Relaxed structures: Fm-3m VN(100) on Fd-3m ZnAl2O4(100)

4 cells of VN(100) on 1 of ZnAl2O4(100), with [01-1] along [011]; the film is strained by −1.7% and −1.7% in the plane and +1.2% along its normal. The learned potential PET-MAD placed the film on the substrate, for up to three pairs of terminations. DFT then relaxed up to 6 Å on each side of the interface, with the rest of the substrate held and the rest of the film rigid, and the same atoms of each slab alone.

The interface (18 Al, 24 N, 36 O, 24 V and 9 Zn atoms), relaxed in r2SCAN+rVV10:
111
Lattice="5.7 0 0 0 5.7 0 0 0 44.8" pbc="T T F"
O 1.222 3.282 6.998
O 4.199 5.044 7.489
Al 5.586 4.091 7.578
Zn 2.373 2.898 8.385
Al 4.188 5.674 9.211
O 5.65 1.139 9.292
O 2.756 1.27 9.418
O 0.074 4.367 9.353
Al 1.321 0.015 9.638
O 2.735 4.435 9.579
Zn 5.686 2.701 10.42
O 4.08 0.008 11.281
O 1.575 0.033 11.426
Al 2.866 1.433 11.444
Al 2.852 4.278 11.444
O 4.114 2.848 11.544
O 1.579 2.838 11.552
Zn 5.621 0 12.458
O 2.85 1.587 13.343
O 2.85 4.113 13.343
Al 1.425 2.85 13.457
Al 4.275 2.85 13.457
O 0 1.587 13.572
O 0 4.113 13.572
Zn 2.85 0 14.465
O 1.263 2.85 15.358
O 4.437 2.85 15.358
Al 0 1.425 15.472
Al 0 4.275 15.472
O 1.263 0 15.587
O 4.437 0 15.587
Zn 2.85 2.85 16.48
O 0 1.263 17.373
O 0 4.437 17.373
Al 1.425 0 17.488
Al 4.275 0 17.488
O 2.85 1.263 17.602
O 2.85 4.437 17.602
Zn 0 2.85 18.495
O 1.587 0 19.388
O 4.113 0 19.388
Al 2.85 1.425 19.503
Al 2.85 4.275 19.503
O 1.587 2.85 19.617
O 4.113 2.85 19.617
Zn 0 5.641 20.499
O 2.853 1.582 21.405
O 2.85 4.116 21.422
Al 1.434 2.852 21.527
Al 4.266 2.852 21.517
O 0.002 1.579 21.553
O 0.001 4.08 21.654
Zn 2.936 0.015 22.557
Al 5.689 1.332 23.352
O 1.252 2.759 23.436
O 4.426 2.776 23.471
Al 5.645 4.218 23.609
O 4.542 5.676 23.585
O 1.284 5.671 23.665
Zn 2.838 2.901 24.7
Al 1.836 5.307 25.375
O 2.733 1.14 25.549
O 0.302 4.247 25.457
N 4.4 2.624 27.151
V 5.699 3.969 27.266
V 3.103 1.268 27.376
N 1.523 2.638 27.444
N 1.541 5.489 27.407
N 4.404 5.483 27.361
V 3.001 4.003 27.484
V 0.068 1.251 27.593
V 4.38 2.643 29.295
N 2.945 1.224 29.425
N 0.084 4.068 29.39
V 1.545 5.435 29.426
V 4.361 5.489 29.396
N 0.109 1.223 29.5
V 1.541 2.704 29.453
N 2.985 4.06 29.518
V 2.963 1.187 31.495
N 1.532 2.616 31.54
N 4.376 2.658 31.472
V 0.161 4.069 31.498
N 1.525 5.508 31.513
N 4.39 5.47 31.524
V 0.036 1.234 31.636
V 2.943 4.056 31.633
N 0.117 1.211 33.582
N 2.967 1.211 33.582
V 1.542 2.636 33.582
V 4.392 2.636 33.582
N 0.117 4.061 33.582
N 2.967 4.061 33.582
V 1.542 5.486 33.582
V 4.392 5.486 33.582
N 1.544 2.632 35.626
N 4.394 2.632 35.626
N 1.544 5.482 35.626
N 4.394 5.482 35.626
V 0.117 1.206 35.763
V 2.967 1.206 35.763
V 0.117 4.056 35.763
V 2.967 4.056 35.763
V 1.542 2.637 37.566
V 4.392 2.637 37.566
V 1.542 5.487 37.566
V 4.392 5.487 37.566
N 0.121 1.214 37.833
N 2.971 1.214 37.833
N 0.121 4.064 37.833
N 2.971 4.064 37.833

The strained slab of Fm-3m VN(100) alone (24 N and 24 V atoms), relaxed in r2SCAN+rVV10:
48
Lattice="5.7 0 0 0 5.7 0 0 0 24" pbc="T T F"
N 1.465 2.505 6.699
N 4.317 2.507 6.697
N 1.468 5.357 6.7
N 4.315 5.354 6.698
V 0.038 1.076 6.985
V 2.898 1.085 6.985
V 0.045 3.932 6.985
V 2.89 3.924 6.985
V 4.262 2.463 8.803
V 1.511 2.559 8.802
V 1.412 5.312 8.801
V 4.362 5.409 8.801
N 2.853 1.048 8.92
N 0.073 1.121 8.92
N 0.002 3.899 8.92
N 2.923 3.971 8.92
N 1.5 2.541 10.941
N 4.28 2.472 10.94
N 1.431 5.322 10.941
N 4.35 5.391 10.941
V 2.836 1.024 11.067
V 0.097 1.135 11.067
V 5.686 3.874 11.067
V 2.946 3.986 11.067
N 0.044 1.081 13.032
N 2.894 1.081 13.032
V 1.469 2.506 13.032
V 4.319 2.506 13.032
N 0.044 3.931 13.032
N 2.894 3.931 13.032
V 1.469 5.356 13.032
V 4.319 5.356 13.032
N 1.471 2.502 15.075
N 4.321 2.502 15.075
N 1.471 5.352 15.075
N 4.321 5.352 15.075
V 0.044 1.076 15.213
V 2.894 1.076 15.213
V 0.044 3.926 15.213
V 2.894 3.926 15.213
V 1.469 2.506 17.016
V 4.319 2.506 17.016
V 1.469 5.356 17.016
V 4.319 5.356 17.016
N 0.048 1.083 17.282
N 2.898 1.083 17.282
N 0.048 3.933 17.282
N 2.898 3.933 17.282

The interface (18 Al, 24 N, 36 O, 24 V and 9 Zn atoms), relaxed in r2SCAN+rVV10:
111
Lattice="5.7 0 0 0 5.7 0 0 0 44.8" pbc="T T F"
O 1.256 3.025 6.892
O 4.095 4.468 7.401
Al 5.627 3.745 7.567
Zn 2.728 3.066 8.033
O 5.605 1.133 9.07
Al 4.187 5.597 9.129
O 2.794 1.261 9.213
O 0.087 4.39 9.226
Al 1.339 0.062 9.44
O 2.712 4.457 9.457
Zn 5.699 2.673 10.277
O 4.083 0.008 11.133
O 1.557 0.072 11.244
Al 2.865 1.448 11.258
Al 2.824 4.289 11.295
O 1.567 2.847 11.403
O 4.112 2.855 11.385
Zn 5.629 0.003 12.304
O 2.85 1.587 13.185
O 2.85 4.113 13.185
Al 1.425 2.85 13.3
Al 4.275 2.85 13.3
O 0 1.587 13.414
O 0 4.113 13.414
Zn 2.85 0 14.307
O 1.263 2.85 15.2
O 4.437 2.85 15.2
Al 0 1.425 15.315
Al 0 4.275 15.315
O 1.263 0 15.429
O 4.437 0 15.429
Zn 2.85 2.85 16.323
O 0 1.263 17.216
O 0 4.437 17.216
Al 1.425 0 17.33
Al 4.275 0 17.33
O 2.85 1.263 17.445
O 2.85 4.437 17.445
Zn 0 2.85 18.338
O 1.587 0 19.231
O 4.113 0 19.231
Al 2.85 1.425 19.345
Al 2.85 4.275 19.345
O 1.587 2.85 19.46
O 4.113 2.85 19.46
Zn 5.698 0.001 20.327
O 2.845 1.575 21.268
O 2.845 4.126 21.268
O 0.027 1.592 21.427
Al 1.44 2.851 21.362
Al 4.269 2.851 21.351
O 0.027 4.109 21.427
Zn 2.857 0.001 22.477
O 4.454 2.851 23.242
Al 5.654 1.399 23.28
O 1.21 2.851 23.292
Al 5.655 4.302 23.28
O 4.538 0 23.358
O 1.226 0.001 23.746
Zn 2.852 2.853 24.423
Al 2.016 0.003 25.456
O 2.993 1.393 25.533
O 2.991 4.312 25.533
N 1.535 0.004 27.31
N 1.55 2.853 27.435
N 4.487 2.855 27.351
N 4.437 0.003 27.46
V 3.079 1.533 27.538
V 3.077 4.174 27.539
V 0.102 1.468 27.658
V 0.105 4.238 27.658
V 1.536 0.002 29.423
V 4.445 0.01 29.474
V 1.612 2.86 29.467
V 4.383 2.853 29.458
N 2.996 1.413 29.591
N 0.151 1.452 29.601
N 0.147 4.259 29.602
N 2.999 4.298 29.591
N 1.573 0.005 31.601
N 4.435 0.002 31.631
N 1.584 2.852 31.625
N 4.422 2.855 31.607
V 0.154 1.434 31.736
V 3.006 1.41 31.724
V 0.161 4.266 31.737
V 2.995 4.285 31.724
V 1.574 0.009 33.709
V 4.424 0.009 33.709
N 0.149 1.434 33.709
N 2.999 1.434 33.709
V 1.574 2.859 33.709
V 4.424 2.859 33.709
N 0.149 4.284 33.709
N 2.999 4.284 33.709
N 1.576 0.005 35.753
N 4.426 0.005 35.753
N 1.576 2.855 35.753
N 4.426 2.855 35.753
V 0.149 1.429 35.89
V 2.999 1.429 35.89
V 0.149 4.279 35.89
V 2.999 4.279 35.89
V 1.574 0.01 37.693
V 4.424 0.01 37.693
V 1.574 2.86 37.693
V 4.424 2.86 37.693
N 0.153 1.437 37.96
N 3.003 1.437 37.96
N 0.153 4.287 37.96
N 3.003 4.287 37.96
